Relaxed crystal structures

Rb3Al2(PO4)3 (Cmc21), relaxed in r2SCAN:
{"group": "Cmc2_1", "cell": {"a": 17.154, "b": 8.554, "c": 8.905}, "sites": [["Rb", "4a", 0, 0.1463, 0], ["Rb", "8b", 0.1136, 0.448, 0.3069], ["Al", "8b", 0.1675, 0.1563, 0.6541], ["P", "4a", 0, 0.2703, 0.5913], ["P", "8b", 0.2053, 0.1689, 0.9912], ["O", "4a", 0, 0.1935, 0.4389], ["O", "4a", 0, 0.4468, 0.5887], ["O", "8b", 0.0713, 0.2108, 0.6895], ["O", "8b", 0.1543, 0.3074, 0.0183], ["O", "8b", 0.1686, 0.0201, 0.0595], ["O", "8b", 0.2111, 0.3113, 0.5561], ["O", "8b", 0.2181, 0.1329, 0.8223]]}

AlPO4 (C2221), relaxed in r2SCAN:
{"group": "C222_1", "cell": {"a": 7.1, "b": 7.087, "c": 6.986}, "sites": [["Al", "4b", 0, 0.1966, 0.25], ["P", "4a", 0.3052, 0, 0], ["O", "8c", 0.1835, 0.0534, 0.1721], ["O", "8c", 0.4297, 0.1667, 0.9439]]}

AlPO4 (I-4), relaxed in r2SCAN:
{"group": "I-4", "cell": {"a": 9.298, "c": 13.837}, "sites": [["Al", "8g", 0.2338, 0.0439, 0.1123], ["P", "8g", 0.96, 0.2379, 0.1132], ["Al", "2c", 0, 0.5, 0.25], ["P", "2d", 0, 0.5, 0.75], ["O", "8g", 0.3816, 0.0638, 0.1869], ["O", "8g", 0.9278, 0.3647, 0.1788], ["O", "8g", 0.2873, 0.0514, 0.9919], ["O", "8g", 0.1119, 0.1822, 0.1337], ["O", "8g", 0.1502, 0.8799, 0.1334]]}

AlPO4 (P63), relaxed in r2SCAN:
{"group": "P6_3", "cell": {"a": 12.455, "c": 5.151}, "sites": [["Al", "6c", 0.0789, 0.4151, 0.75], ["P", "6c", 0.3321, 0.4146, 0.7499], ["O", "6c", 0.2047, 0.3963, 0.6873], ["O", "6c", 0.1242, 0.5717, 0.7245], ["O", "6c", 0.0232, 0.3619, 0.0606], ["O", "6c", 0.3317, 0.3699, 0.0261]]}

AlPO4 (C2), relaxed in r2SCAN:
{"group": "I2", "cell": {"a": 26.348, "b": 5.303, "c": 20.307, "beta": 89.94}, "sites": [["Al", "4c", 0.2818, 0, 0.1729], ["Al", "4c", 0.3838, -0.0178, 0.4169], ["Al", "4c", 0.4876, -0.0188, 0.1713], ["Al", "4c", 0.5185, 0.4814, 0.3933], ["Al", "4c", 0.4172, 0.4821, 0.0208], ["P", "4c", 0.2825, -0.0008, 0.3289], ["P", "4c", 0.4865, -0.0178, 0.3275], ["P", "4c", 0.3835, -0.0174, 0.0851], ["P", "4c", 0.4158, 0.4814, 0.4826], ["P", "4c", 0.5213, 0.4803, 0.1072], ["O", "4c", 0.2971, 0.9847, 0.2561], ["O", "4c", 0.3364, 0.9555, 0.1276], ["O", "4c", 0.2568, 0.2958, 0.1551], ["O", "4c", 0.2608, 0.259, 0.345], ["O", "4c", 0.4366, -0.0183, 0.3658], ["O", "4c", 0.4304, -0.0184, 0.1291], ["O", "4c", 0.3296, 0.9549, 0.3701], ["O", "4c", 0.4745, 0.9599, 0.2545], ["O", "4c", 0.3823, 0.2598, 0.4625], ["O", "4c", 0.5207, 0.2576, 0.1547], ["O", "4c", 0.3873, 0.7274, 0.4706], ["O", "4c", 0.5241, 0.7253, 0.1463], ["O", "4c", 0.5155, 0.2265, 0.3399], ["O", "4c", 0.3805, 0.2286, 0.0463], ["O", "4c", 0.5195, 0.7605, 0.3489], ["O", "4c", 0.3859, 0.763, 0.0366], ["O", "4c", 0.4645, 0.4784, 0.442], ["O", "4c", 0.4732, 0.4778, 0.0655], ["O", "4c", 0.4287, 0.4599, 0.5557], ["O", "4c", 0.5678, 0.4601, 0.0624]]}

Al2O3 (Pna21), relaxed in r2SCAN:
{"group": "Pna2_1", "cell": {"a": 4.837, "b": 8.311, "c": 8.937}, "sites": [["Al", "4a", 0.6838, 0.84, 0], ["Al", "4a", 0.1862, 0.346, 0.7782], ["Al", "4a", 0.8229, 0.6524, 0.6909], ["Al", "4a", 0.6732, 0.4695, 0.9902], ["O", "4a", 0.3434, 0.8388, 0.8898], ["O", "4a", 0.0215, 0.4881, 0.6255], ["O", "4a", 0.4814, 0.6685, 0.6313], ["O", "4a", 0.5205, 0.6757, 0.119], ["O", "4a", 0.8434, 0.3314, 0.8644], ["O", "4a", 0.3431, 0.499, 0.8955]]}

AlPO4 (P-421c), relaxed in r2SCAN:
{"group": "P-42_1c", "cell": {"a": 9.68, "c": 13.01}, "sites": [["Al", "2a", 0, 0, 0], ["P", "2b", 0, 0, 0.5], ["P", "8e", 0.1648, 0.1082, 0.1889], ["Al", "8e", 0.8972, 0.1633, 0.3083], ["O", "8e", 0.1219, 0.0815, 0.0775], ["O", "8e", 0.9329, 0.1111, 0.4333], ["O", "8e", 0.0528, 0.1927, 0.2437], ["O", "8e", 0.1877, 0.9707, 0.2443], ["O", "8e", 0.2996, 0.1882, 0.1896]]}

AlPO4 (C2/m), no spin, relaxed in r2SCAN:
{"group": "I2/m", "cell": {"a": 26.328, "b": 5.332, "c": 20.351, "beta": 89.83}, "sites": [["Al", "4i", 0.2807, 0, 0.1714], ["Al", "4i", 0.3857, 0, 0.4133], ["Al", "4i", 0.4914, 0, 0.1712], ["Al", "4i", 0.5208, 0.5, 0.394], ["Al", "4i", 0.4175, 0.5, 0.0241], ["P", "4i", 0.2816, 0, 0.3303], ["P", "4i", 0.4905, 0, 0.3278], ["P", "4i", 0.3854, 0, 0.0891], ["P", "4i", 0.416, 0.5, 0.4794], ["P", "4i", 0.5235, 0.5, 0.1063], ["O", "4i", 0.2889, 0, 0.2559], ["O", "4i", 0.3399, 0, 0.1349], ["O", "8j", 0.2476, 0.2668, 0.1483], ["O", "4i", 0.4403, 0, 0.3652], ["O", "4i", 0.4338, 0, 0.1302], ["O", "4i", 0.3335, 0, 0.3625], ["O", "4i", 0.4793, 0, 0.2546], ["O", "8j", 0.3852, 0.2666, 0.4625], ["O", "8j", 0.5257, 0.2666, 0.1495], ["O", "8j", 0.5214, 0.2329, 0.3453], ["O", "8j", 0.3837, 0.2329, 0.0456], ["O", "4i", 0.4655, 0.5, 0.4404], ["O", "4i", 0.4743, 0.5, 0.0668], ["O", "4i", 0.4276, 0.5, 0.5529], ["O", "4i", 0.569, 0.5, 0.0596]]}
